Relaxed surfaces of BiLiCr2O8 (C2)

Miller indices refer to the conventional cell with roughly a = 8.7 Å, b = 5.7 Å, c = 6.8 Å, beta = 91.0°. A slab's termination, or an adsorbate's site, needn't be the most stable one. Unless it was free, the lattice is the bulk crystal's, which may come from another functional.

A (001) slab (6 Bi, 12 Cr, 6 Li and 48 O atoms), relaxed in r2SCAN+rVV10 with the first 30 atoms held:
72
Lattice="5.5982 0 0 0 8.268 0 0 0 35.0698" pbc="T T F"
O 2.809 1.744 13.743
O 0.01 5.878 13.743
Li 2.777 3.74 14.1
Li 5.576 7.874 14.1
O 0.01 1.601 14.457
O 2.809 5.735 14.457
O 1.288 3.639 15.553
O 4.087 7.773 15.553
Cr 0.037 2.575 15.706
Cr 2.836 6.709 15.706
O 4.159 3.386 15.832
O 1.36 7.52 15.832
O 0.331 1.744 17.107
O 3.13 5.878 17.107
Bi 2.704 3.608 17.535
Bi 5.503 7.742 17.535
O 3.13 1.338 17.962
O 0.331 5.472 17.962
O 4.159 3.83 19.238
O 1.36 7.964 19.238
Cr 2.836 0.507 19.364
Cr 0.037 4.641 19.364
O 1.288 3.577 19.517
O 4.087 7.711 19.517
O 2.809 1.481 20.613
O 0.01 5.615 20.613
Li 2.777 3.477 20.97
Li 5.576 7.611 20.97
O 0.01 1.338 21.327
O 2.809 5.472 21.327
O 2.833 6.092 7.427
Li 0.064 0.098 7.549
O 0.15 1.965 7.456
O 4.061 8.101 8.577
O 1.152 4.087 8.706
Cr 2.845 6.987 8.713
Cr 0.073 2.871 8.784
O 1.319 7.723 8.902
O 4.131 3.477 9.006
O 0.505 1.986 10.123
O 3.198 6.107 10.08
Bi 2.681 3.902 10.579
Bi 5.513 8.019 10.69
O 3.201 1.611 11.112
O 0.372 5.798 11.099
O 4.136 4.158 12.306
O 1.366 8.254 12.329
Cr 2.859 0.78 12.487
Cr 0.029 4.926 12.475
O 1.247 3.835 12.627
O 4.097 7.963 12.647
O 1.298 3.387 22.422
O 4.046 7.515 22.442
Cr 0.06 2.302 22.583
Cr 2.828 6.424 22.594
O 4.166 3.096 22.74
O 1.337 7.192 22.763
O 0.402 1.471 23.958
O 3.171 5.552 23.971
Bi 2.714 3.331 24.38
Bi 5.48 7.448 24.491
O 3.304 1.096 24.947
O 0.399 5.243 24.99
O 1.331 7.873 26.064
O 4.118 3.627 26.168
Cr 2.872 0.211 26.286
Cr 0.046 4.363 26.357
O 3.951 7.263 26.363
O 1.262 3.249 26.492
Li 2.863 2.984 27.521
O 2.949 1.117 27.614
O 0.034 5.258 27.642
